Relaxed crystal structures

KBaNb2Se6 (Cm), relaxed in LDA:
{"group": "Cm", "cell": {"a": 11.978, "b": 6.986, "c": 5.896, "beta": 90.4}, "sites": [["K", "2a", 0, 0, 0], ["Ba", "2a", 0.3205, 0, 0.499], ["Nb", "2a", 0.6374, 0, 0.2496], ["Nb", "2a", 0.6862, 0, 0.7553], ["Se", "2a", 0.4852, 0, 0.9739], ["Se", "2a", 0.8364, 0, 0.476], ["Se", "4b", 0.0731, 0.2441, 0.5129], ["Se", "4b", 0.2518, 0.2415, 0.0137]]}

NbSe2 (P63/mmc), relaxed in LDA:
{"group": "P6_3/mmc", "cell": {"a": 3.395, "c": 12.073}, "sites": [["Nb", "2b", 0, 0, 0.25], ["Se", "4f", "1/3", "2/3", 0.1123]]}
